Relaxed surfaces of NbSi2 (Fddd)

Miller indices refer to the conventional cell with roughly a = 8.3 Å, b = 4.8 Å, c = 17.4 Å. A slab's termination, or an adsorbate's site, needn't be the most stable one. Unless it was free, the lattice is the bulk crystal's, which may come from another functional.

A (011) slab (16 Nb and 32 Si atoms), relaxed in r2SCAN:
48
Lattice="8.3491 0 0 0 9.0433 0 0 0 22.4307" pbc="T T F"
Si 5.625 3.194 7.434
Si 4.811 7.716 7.434
Si 2.674 3.119 7.506
Si 7.763 7.64 7.506
Nb 8.333 3.198 7.622
Nb 2.103 7.72 7.622
Si 3.563 0.737 7.925
Si 6.874 5.259 7.925
Si 0.588 0.718 8.038
Si 1.499 5.24 8.038
Nb 6.287 0.721 8.11
Nb 4.149 5.243 8.11
Si 1.472 2.524 9.694
Nb 4.18 2.516 9.741
Si 0.615 7.046 9.694
Nb 6.256 7.038 9.741
Si 6.886 2.507 9.834
Si 3.55 7.029 9.834
Nb 2.097 0.059 10.317
Si 7.726 0.122 10.26
Si 2.71 4.643 10.26
Nb 8.339 4.581 10.317
Si 4.831 0.079 10.364
Si 5.606 4.6 10.364
Si 5.606 1.892 12.067
Nb 8.339 1.912 12.114
Nb 2.097 6.433 12.114
Si 4.831 6.414 12.067
Si 2.71 1.849 12.17
Si 7.726 6.371 12.17
Si 6.886 3.986 12.597
Si 3.55 8.507 12.597
Si 1.472 3.968 12.737
Nb 4.18 3.976 12.69
Si 0.615 8.49 12.737
Nb 6.256 8.498 12.69
Nb 4.149 1.25 14.321
Nb 6.287 5.771 14.321
Si 1.499 1.253 14.392
Si 0.588 5.774 14.392
Si 6.874 1.234 14.505
Si 3.563 5.755 14.505
Nb 8.333 3.294 14.808
Nb 2.103 7.816 14.808
Si 2.674 3.374 14.925
Si 7.763 7.896 14.925
Si 5.625 3.298 14.996
Si 4.811 7.82 14.996

A (011) slab with F added as an adsorbate (1 F, 16 Nb and 32 Si atoms), relaxed in r2SCAN with the first 24 atoms held:
49
Lattice="8.3491 0 0 0 9.0433 0 0 0 22.4307" pbc="T T F"
Si 5.625 3.194 6.184
Si 4.811 7.716 6.184
Si 2.674 3.119 6.256
Si 7.763 7.64 6.256
Nb 8.333 3.198 6.372
Nb 2.103 7.72 6.372
Si 3.563 0.737 6.675
Si 6.874 5.259 6.675
Si 0.588 0.718 6.788
Si 1.499 5.24 6.788
Nb 6.287 0.721 6.86
Nb 4.149 5.243 6.86
Si 1.472 2.524 8.444
Si 0.615 7.046 8.444
Nb 4.18 2.516 8.491
Nb 6.256 7.038 8.491
Si 6.886 2.507 8.584
Si 3.55 7.029 8.584
Si 7.726 0.122 9.01
Si 2.71 4.643 9.01
Nb 2.097 0.059 9.067
Si 4.831 0.079 9.114
Si 5.606 4.6 9.114
Nb 8.339 4.581 9.067
Si 5.61 1.888 10.806
Nb 2.088 6.423 10.849
Si 4.819 6.418 10.809
Si 2.724 1.846 10.91
Nb 0.002 1.899 10.868
Si 7.723 6.372 10.907
Si 6.897 3.975 11.349
Nb 4.189 3.979 11.45
Si 3.548 8.495 11.365
Nb 6.259 8.495 11.394
Si 1.484 3.961 11.496
Si 0.623 8.476 11.508
Si 1.51 1.254 13.094
Nb 4.162 1.258 13.076
Si 0.576 5.803 13.096
Nb 6.27 5.779 13.06
Si 3.562 5.807 13.215
Si 6.87 1.214 13.261
Nb 0 3.294 13.566
Si 2.697 3.396 13.673
Si 4.906 7.899 13.745
Si 7.654 7.921 13.654
Si 5.649 3.294 13.755
Nb 2.055 7.829 13.862
F 1.987 7.756 15.741
